Relaxed surfaces of Gd3In5 (Cmcm)

Miller indices refer to the conventional cell with roughly a = 10.0 Å, b = 8.1 Å, c = 10.4 Å. A slab's termination, or an adsorbate's site, needn't be the most stable one. Unless it was free, the lattice is the bulk crystal's, which may come from another functional.

A (111) slab with H added as an adsorbate (24 Gd, 1 H and 40 In atoms, net moment 0.2 μB), relaxed in RPBE with the first 36 atoms held:
65
Lattice="13.1303 0 0 5.2017 12.3751 0 0 0 24.9028" pbc="T T F"
Gd 7.13 11.465 6.592
Gd 13.695 11.465 6.592
In 10.333 11.157 6.815
In 16.898 11.157 6.815
In 4.033 5.259 6.915
In 10.598 5.259 6.915
Gd 5.493 2.084 7.049
Gd 12.058 2.084 7.049
In 5.559 8.569 7.036
In 12.124 8.569 7.036
In 7.337 4.982 7.292
In 13.902 4.982 7.292
In 2.211 2.197 7.396
In 8.776 2.197 7.396
Gd 8.835 8.096 7.467
Gd 15.4 8.096 7.467
In 0.31 0.059 9.278
In 6.876 0.059 9.278
In 3.961 3.485 9.635
In 10.526 3.485 9.635
In 10.555 9.736 9.71
In 17.12 9.736 9.71
In 7.156 9.787 9.661
In 13.721 9.787 9.661
Gd 5.495 6.693 9.75
Gd 12.06 6.693 9.75
In 8.813 5.965 9.91
In 15.378 5.965 9.91
Gd 3.648 0.236 10.003
Gd 10.213 0.236 10.003
Gd 7.116 3.063 10.345
Gd 13.681 3.063 10.345
Gd 8.741 8.356 12.057
Gd 15.307 8.356 12.057
Gd 5.644 11.183 12.4
Gd 12.209 11.183 12.4
In 13.607 5.432 12.519
In 7.041 5.456 12.495
In 8.701 1.634 12.739
In 5.328 1.687 12.685
In 11.883 1.697 12.709
Gd 3.784 4.743 12.654
Gd 10.354 4.732 12.662
In 2.136 1.647 12.761
In 5.34 7.949 12.764
In 11.888 7.928 12.772
In 15.524 11.35 13.112
In 8.972 11.371 13.168
Gd 7.052 3.336 14.936
In 7.091 9.238 15.033
In 13.65 9.187 15.01
Gd 13.603 3.264 15.074
In 8.528 6.443 15.122
In 15.089 6.397 15.132
In 3.808 2.864 15.295
Gd 16.929 9.299 15.346
In 10.291 2.816 15.364
Gd 10.383 9.341 15.368
In 11.987 0.173 15.536
In 5.3 6.172 15.457
In 11.847 6.164 15.481
In 5.462 0.277 15.629
Gd 13.868 12.301 15.802
Gd 2.069 0.049 15.857
H 1.113 1.837 16.57

A (111) slab with H added as an adsorbate (24 Gd, 1 H and 40 In atoms, net moment 0.1 μB), relaxed in RPBE with the first 36 atoms held:
65
Lattice="13.1303 0 0 5.2017 12.3751 0 0 0 24.9028" pbc="T T F"
Gd 7.13 11.465 6.592
Gd 13.695 11.465 6.592
In 10.333 11.157 6.815
In 16.898 11.157 6.815
In 4.033 5.259 6.915
In 10.598 5.259 6.915
Gd 5.493 2.084 7.049
Gd 12.058 2.084 7.049
In 5.559 8.569 7.036
In 12.124 8.569 7.036
In 7.337 4.982 7.292
In 13.902 4.982 7.292
In 2.211 2.197 7.396
In 8.776 2.197 7.396
Gd 8.835 8.096 7.467
Gd 15.4 8.096 7.467
In 0.31 0.059 9.278
In 6.876 0.059 9.278
In 3.961 3.485 9.635
In 10.526 3.485 9.635
In 10.555 9.736 9.71
In 17.12 9.736 9.71
In 7.156 9.787 9.661
In 13.721 9.787 9.661
Gd 5.495 6.693 9.75
Gd 12.06 6.693 9.75
In 8.813 5.965 9.91
In 15.378 5.965 9.91
Gd 3.648 0.236 10.003
Gd 10.213 0.236 10.003
Gd 7.116 3.063 10.345
Gd 13.681 3.063 10.345
Gd 8.741 8.356 12.057
Gd 15.307 8.356 12.057
Gd 5.644 11.183 12.4
Gd 12.209 11.183 12.4
In 7.06 5.454 12.507
In 13.62 5.455 12.503
Gd 3.828 4.71 12.632
In 8.666 1.617 12.739
In 11.856 1.66 12.669
Gd 10.37 4.707 12.695
In 2.115 1.651 12.755
In 5.304 1.67 12.751
In 5.346 7.945 12.765
In 11.903 7.952 12.754
In 8.959 11.39 13.133
In 15.544 11.353 13.138
H 12.069 11.008 14.61
Gd 13.5 3.313 14.931
Gd 7.015 3.336 14.956
In 7.142 9.222 15.026
In 15.234 6.261 15.107
In 8.581 6.462 15.116
In 13.726 8.887 15.226
In 10.22 2.682 15.327
Gd 16.977 9.312 15.349
Gd 10.527 9.515 15.321
In 3.64 2.949 15.393
In 11.894 6.197 15.425
In 5.331 6.16 15.46
In 11.993 0.225 15.614
Gd 13.681 12.113 15.699
In 5.355 0.456 15.839
Gd 7.264 12.345 15.794

A (111) slab with OH added as an adsorbate (24 Gd, 1 H, 40 In and 1 O atoms, net moment 0.1 μB), relaxed in RPBE with the first 36 atoms held:
66
Lattice="13.1303 0 0 5.2017 12.3751 0 0 0 24.9028" pbc="T T F"
Gd 7.13 11.465 6.592
Gd 13.695 11.465 6.592
In 10.333 11.157 6.815
In 16.898 11.157 6.815
In 4.033 5.259 6.915
In 10.598 5.259 6.915
Gd 5.493 2.084 7.049
Gd 12.058 2.084 7.049
In 5.559 8.569 7.036
In 12.124 8.569 7.036
In 7.337 4.982 7.292
In 13.902 4.982 7.292
In 2.211 2.197 7.396
In 8.776 2.197 7.396
Gd 8.835 8.096 7.467
Gd 15.4 8.096 7.467
In 0.31 0.059 9.278
In 6.876 0.059 9.278
In 3.961 3.485 9.635
In 10.526 3.485 9.635
In 10.555 9.736 9.71
In 17.12 9.736 9.71
In 7.156 9.787 9.661
In 13.721 9.787 9.661
Gd 5.495 6.693 9.75
Gd 12.06 6.693 9.75
In 8.813 5.965 9.91
In 15.378 5.965 9.91
Gd 3.648 0.236 10.003
Gd 10.213 0.236 10.003
Gd 7.116 3.063 10.345
Gd 13.681 3.063 10.345
Gd 8.741 8.356 12.057
Gd 15.307 8.356 12.057
Gd 5.644 11.183 12.4
Gd 12.209 11.183 12.4
In 7.028 5.453 12.51
In 13.603 5.47 12.504
In 11.874 1.736 12.593
Gd 3.79 4.721 12.646
In 5.318 1.695 12.725
Gd 10.346 4.721 12.706
In 11.855 7.941 12.696
In 2.146 1.636 12.759
In 8.704 1.608 12.77
In 5.299 7.941 12.834
In 8.997 11.357 13.105
In 15.568 11.383 13.151
Gd 13.631 3.362 14.932
In 13.543 9.076 14.9
Gd 7.074 3.316 14.976
In 8.507 6.429 15.106
In 15.143 6.397 15.136
In 7.03 9.209 15.097
In 12.382 0.34 15.309
Gd 10.321 9.316 15.34
In 10.316 2.688 15.352
In 3.798 2.885 15.409
In 11.878 6.194 15.442
In 5.268 6.149 15.516
In 5.712 0.235 15.572
Gd 16.795 9.397 15.58
Gd 7.569 12.323 15.854
Gd 14.174 12 16.076
O 15.684 10.675 17.224
H 16.277 11.135 17.844

A (111) slab (24 Gd and 40 In atoms), relaxed in RPBE with the first 36 atoms held:
64
Lattice="13.1303 0 0 5.2017 12.3751 0 0 0 24.9028" pbc="T T F"
Gd 7.13 11.465 6.592
Gd 13.695 11.465 6.592
In 10.333 11.157 6.815
In 16.898 11.157 6.815
In 4.033 5.259 6.915
In 10.598 5.259 6.915
Gd 5.493 2.084 7.049
Gd 12.058 2.084 7.049
In 5.559 8.569 7.036
In 12.124 8.569 7.036
In 7.337 4.982 7.292
In 13.902 4.982 7.292
In 2.211 2.197 7.396
In 8.776 2.197 7.396
Gd 8.835 8.096 7.467
Gd 15.4 8.096 7.467
In 0.31 0.059 9.278
In 6.876 0.059 9.278
In 3.961 3.485 9.635
In 10.526 3.485 9.635
In 10.555 9.736 9.71
In 17.12 9.736 9.71
In 7.156 9.787 9.661
In 13.721 9.787 9.661
Gd 5.495 6.693 9.75
Gd 12.06 6.693 9.75
In 8.813 5.965 9.91
In 15.378 5.965 9.91
Gd 3.648 0.236 10.003
Gd 10.213 0.236 10.003
Gd 7.116 3.063 10.345
Gd 13.681 3.063 10.345
Gd 8.741 8.356 12.057
Gd 15.307 8.356 12.057
Gd 5.644 11.183 12.4
Gd 12.209 11.183 12.4
In 7.04 5.454 12.499
In 13.607 5.451 12.504
In 2.13 1.644 12.75
In 8.698 1.64 12.749
In 5.298 1.686 12.693
In 11.865 1.687 12.695
Gd 3.794 4.737 12.656
Gd 10.359 4.738 12.661
In 5.327 7.941 12.768
In 11.893 7.944 12.764
In 8.984 11.359 13.123
In 15.548 11.362 13.128
Gd 7.01 3.323 14.938
Gd 13.576 3.322 14.95
In 7.07 9.211 15.028
In 13.632 9.201 15.029
In 8.518 6.423 15.118
In 15.092 6.425 15.119
In 3.723 2.865 15.381
In 10.286 2.858 15.374
Gd 10.35 9.327 15.351
Gd 16.916 9.33 15.35
In 5.275 6.17 15.474
In 11.851 6.175 15.466
In 5.528 0.267 15.587
In 12.089 0.268 15.599
Gd 7.367 12.33 15.809
Gd 13.931 12.32 15.815

A (111) slab (24 Gd and 40 In atoms), relaxed in r2SCAN:
64
Lattice="12.8976 0 0 5.1179 12.1199 0 0 0 24.5769" pbc="T T F"
In 5.27 3.151 7.782
In 11.718 3.151 7.782
In 3.837 0.503 7.908
In 10.285 0.503 7.908
In 0.318 0.529 8.027
In 6.767 0.529 8.027
In 8.96 6.474 8.216
In 15.409 6.474 8.216
Gd 10.477 9.603 8.154
Gd 16.925 9.603 8.154
In 7.231 8.907 8.28
In 13.68 8.907 8.28
Gd 2.082 3.313 8.549
Gd 8.531 3.313 8.549
Gd 5.673 6.135 8.693
Gd 12.122 6.135 8.693
Gd 7.229 11.391 10.234
Gd 13.678 11.391 10.234
Gd 5.404 2.139 10.895
Gd 11.853 2.139 10.895
In 3.785 4.965 10.915
In 10.233 4.965 10.915
In 5.566 8.508 10.896
In 12.014 8.508 10.896
In 10.305 11.052 10.898
In 16.754 11.052 10.898
Gd 8.824 7.938 11.151
Gd 15.273 7.938 11.151
In 7.141 4.829 11.26
In 13.59 4.829 11.26
In 2.211 2.179 11.531
In 8.66 2.179 11.531
In 0.451 0.085 13.046
In 6.9 0.085 13.046
In 7.088 9.555 13.317
In 13.536 9.555 13.317
Gd 5.405 6.446 13.426
Gd 11.853 6.446 13.426
Gd 3.706 0.126 13.682
Gd 10.155 0.126 13.682
In 3.924 3.332 13.679
In 10.372 3.332 13.679
In 8.663 5.876 13.681
In 15.112 5.876 13.681
In 3.995 9.419 13.662
In 10.444 9.419 13.662
Gd 6.999 2.993 14.343
Gd 13.448 2.993 14.343
Gd 8.555 8.249 15.884
Gd 15.004 8.249 15.884
Gd 5.697 11.071 16.028
Gd 12.146 11.071 16.028
In 6.998 5.478 16.296
In 13.446 5.478 16.296
Gd 3.752 4.781 16.423
Gd 10.201 4.781 16.423
In 5.268 7.911 16.361
In 11.717 7.911 16.361
In 2.343 1.735 16.549
In 8.792 1.735 16.549
In 5.274 1.761 16.669
In 11.723 1.761 16.669
In 8.959 11.233 16.795
In 15.408 11.233 16.795

A (110) slab (24 Gd and 40 In atoms), relaxed in r2SCAN:
64
Lattice="10.3477 0 0 0 12.8976 0 0 0 27.9857" pbc="T T F"
In 7.761 1.12 7.935
In 7.761 7.568 7.935
Gd 7.761 4.389 8.416
Gd 7.761 10.838 8.416
In 0.478 4.933 8.873
In 4.696 4.933 8.873
In 0.478 11.382 8.873
In 4.696 11.382 8.873
Gd 5.194 1.702 9.659
Gd 10.327 1.702 9.659
Gd 5.194 8.151 9.659
Gd 10.327 8.151 9.659
In 2.587 3.343 10.352
In 2.587 6.429 10.414
In 2.587 9.792 10.352
In 2.587 12.878 10.414
In 7.761 6.377 10.844
In 7.761 12.826 10.844
In 7.761 3.147 11.334
In 7.761 9.596 11.334
Gd 0.079 4.842 12.171
Gd 5.094 4.842 12.171
Gd 0.079 11.291 12.171
Gd 5.094 11.291 12.171
In 5.694 1.54 12.82
In 9.828 1.54 12.82
In 5.694 7.989 12.82
In 9.828 7.989 12.82
Gd 2.587 1.741 13.085
Gd 2.587 8.19 13.085
In 7.761 6.15 13.922
In 7.761 12.599 13.922
In 2.587 5.211 14.064
In 2.587 11.66 14.064
Gd 7.761 3.171 14.901
Gd 7.761 9.62 14.901
In 0.52 3.372 15.165
In 4.654 3.372 15.165
In 0.52 9.821 15.165
In 4.654 9.821 15.165
Gd 5.253 0.07 15.815
Gd 10.268 0.07 15.815
Gd 5.253 6.519 15.815
Gd 10.268 6.519 15.815
In 2.587 1.765 16.651
In 2.587 8.214 16.651
In 2.587 4.984 17.142
In 2.587 11.433 17.142
In 7.761 1.569 17.634
In 7.761 4.932 17.572
In 7.761 8.018 17.634
In 7.761 11.381 17.572
Gd 0.02 3.21 18.326
Gd 5.154 3.21 18.326
Gd 0.02 9.659 18.326
Gd 5.154 9.659 18.326
In 5.651 6.428 19.113
In 9.87 6.428 19.113
In 5.651 12.877 19.113
In 9.87 12.877 19.113
Gd 2.587 0.524 19.569
Gd 2.587 6.973 19.569
In 2.587 3.793 20.05
In 2.587 10.242 20.05

A (112) slab (36 Gd and 60 In atoms), relaxed in r2SCAN:
96
Lattice="12.8976 0 0 -2.6617 16.3199 0 0 0 27.9463" pbc="T T F"
In 2.42 4.21 8.317
In 5.682 4.207 8.289
In 8.869 4.21 8.317
In 12.131 4.207 8.289
In 4.061 6.686 8.397
In 10.51 6.686 8.397
In 2.876 15.49 9.105
In 9.325 15.49 9.105
Gd 0.822 6.884 9.221
Gd 7.271 6.884 9.221
Gd -0.325 14.888 9.395
Gd 6.124 14.888 9.395
In 3.995 1.687 9.49
In 10.443 1.687 9.49
Gd 0.819 1.894 9.656
Gd 7.267 1.894 9.656
In 1.32 9.916 9.829
In 7.769 9.916 9.829
Gd 4.434 9.235 10.209
Gd 10.883 9.235 10.209
In -0.438 12.015 10.739
In 6.011 12.015 10.739
Gd 2.803 12.802 10.84
Gd 9.252 12.802 10.84
Gd 4.122 4.69 11.116
Gd 10.571 4.69 11.116
In 0.924 4.541 11.506
In 7.373 4.541 11.506
In -2.096 15.764 11.859
In 4.353 15.764 11.859
In 2.502 7.398 11.95
In 8.951 7.398 11.95
In 1.344 15.589 11.965
In 7.792 15.589 11.965
In -0.587 7.154 12.234
In 5.862 7.154 12.234
In 5.438 1.977 12.401
In 11.887 1.977 12.401
In 4.221 10.71 13.047
In 10.669 10.71 13.047
Gd 2.282 1.876 13.079
Gd 8.731 1.876 13.079
Gd 1.012 10.07 13.14
Gd 7.461 10.07 13.14
Gd -0.582 13.595 13.513
Gd 5.867 13.595 13.513
In 2.609 4.976 13.979
In 9.058 4.976 13.979
In 2.509 13.026 13.967
In 8.958 13.026 13.967
Gd 5.7 4.407 14.433
Gd 12.149 4.407 14.433
Gd 4.106 7.931 14.807
Gd 10.555 7.931 14.807
In 0.897 7.291 14.899
In 7.346 7.291 14.899
Gd 2.836 16.126 14.867
Gd 9.285 16.126 14.867
In -0.32 16.025 15.545
In 6.128 16.025 15.545
In -0.744 10.848 15.712
In 5.705 10.848 15.712
In 3.774 2.413 15.982
In 10.223 2.413 15.982
In 2.616 10.603 15.996
In 9.065 10.603 15.996
In 0.765 2.237 16.087
In 7.214 2.237 16.087
In 4.193 13.46 16.441
In 10.642 13.46 16.441
Gd 0.995 13.311 16.831
Gd 7.444 13.311 16.831
Gd 2.315 5.199 17.107
Gd 8.764 5.199 17.107
In -0.893 5.987 17.207
In 5.556 5.987 17.207
Gd 0.684 8.767 17.737
Gd 7.132 8.767 17.737
In 3.798 8.086 18.117
In 10.247 8.086 18.117
Gd -2.15 16.108 18.291
Gd 4.299 16.108 18.291
In 1.123 16.314 18.456
In 7.572 16.314 18.456
Gd 5.442 3.113 18.551
Gd 11.891 3.113 18.551
Gd 4.295 11.118 18.726
Gd 10.744 11.118 18.726
In 2.242 2.512 18.841
In 8.691 2.512 18.841
In 1.057 11.316 19.549
In 7.506 11.316 19.549
In 2.698 13.791 19.63
In 9.147 13.791 19.63
In -0.564 13.794 19.657
In 5.884 13.794 19.657

A (001) slab (12 Gd and 20 In atoms), relaxed in r2SCAN with the first 16 atoms held:
32
Lattice="8.1246 0 0 0 10.0169 0 0 0 23.6394" pbc="T T F"
Gd 0.996 0 10.776
In 4.116 0 10.776
In 6.384 2.157 10.776
In 2.322 2.851 10.776
In 0.054 5.008 10.776
Gd 5.058 5.008 10.776
In 2.322 7.166 10.776
In 6.384 7.86 10.776
In 6.543 0 12.864
In 2.481 5.008 12.864
Gd 4.062 2.069 13.362
Gd 0 2.94 13.362
Gd 0 7.077 13.362
Gd 4.062 7.948 13.362
In 1.581 0 13.861
In 5.644 5.008 13.861
In 1.711 0 7.722
In 5.773 5.008 7.722
Gd 4.166 2.088 8.308
Gd 0.104 2.92 8.308
Gd 0.104 7.097 8.308
Gd 4.166 7.929 8.308
In 6.693 0 8.504
In 2.631 5.008 8.504
Gd 7.231 0 16.008
In 1.754 2.125 15.992
In 5.816 2.884 15.992
Gd 3.169 5.008 16.008
In 5.816 7.133 15.992
In 1.754 7.892 15.992
In 3.975 0 16.15
In 8.037 5.008 16.15

A (010) slab (24 Gd and 40 In atoms), relaxed in r2SCAN:
64
Lattice="10.0169 0 0 0 10.3477 0 0 0 31.0477" pbc="T T F"
In 0 5.625 8.039
In 0 9.896 8.039
In 2.128 7.761 8.164
In 7.889 7.761 8.164
Gd 0 2.587 8.545
In 5.008 7.761 8.899
In 5.008 2.587 9.239
Gd 2.92 0.152 9.469
Gd 7.097 0.152 9.469
Gd 2.92 5.022 9.469
Gd 7.097 5.022 9.469
Gd 0 7.761 10.63
In 0 0.475 11.079
In 0 4.699 11.079
In 2.149 2.587 11.254
In 7.868 2.587 11.254
In 2.947 7.761 11.518
In 7.07 7.761 11.518
In 5.008 5.629 11.838
In 5.008 9.892 11.838
Gd 5.008 2.587 12.524
In 0 2.587 13.503
Gd 2.086 5.25 13.496
Gd 7.931 5.25 13.496
Gd 2.086 10.272 13.496
Gd 7.931 10.272 13.496
In 0 7.761 13.681
Gd 5.008 7.761 14.376
In 5.008 0.477 15.04
In 5.008 4.697 15.04
In 2.819 2.587 15.194
In 7.198 2.587 15.194
In 2.189 7.761 15.855
In 7.828 7.761 15.855
In 0 5.651 16.009
In 0 9.871 16.009
Gd 0 2.587 16.673
In 5.008 2.587 17.367
In 5.008 7.761 17.546
Gd 2.922 0.076 17.553
Gd 7.094 0.076 17.553
Gd 2.922 5.098 17.553
Gd 7.094 5.098 17.553
Gd 0 7.761 18.524
In 0 0.455 19.21
In 0 4.719 19.21
In 2.062 2.587 19.53
In 7.955 2.587 19.53
In 2.859 7.761 19.795
In 7.158 7.761 19.795
In 5.008 5.648 19.969
In 5.008 9.873 19.969
Gd 5.008 2.587 20.418
Gd 2.089 5.326 21.58
Gd 7.928 5.326 21.58
Gd 2.089 10.196 21.58
Gd 7.928 10.196 21.58
In 0 7.761 21.809
In 0 2.587 22.149
Gd 5.008 7.761 22.504
In 2.88 2.587 22.885
In 7.137 2.587 22.885
In 5.008 0.451 23.01
In 5.008 4.723 23.01
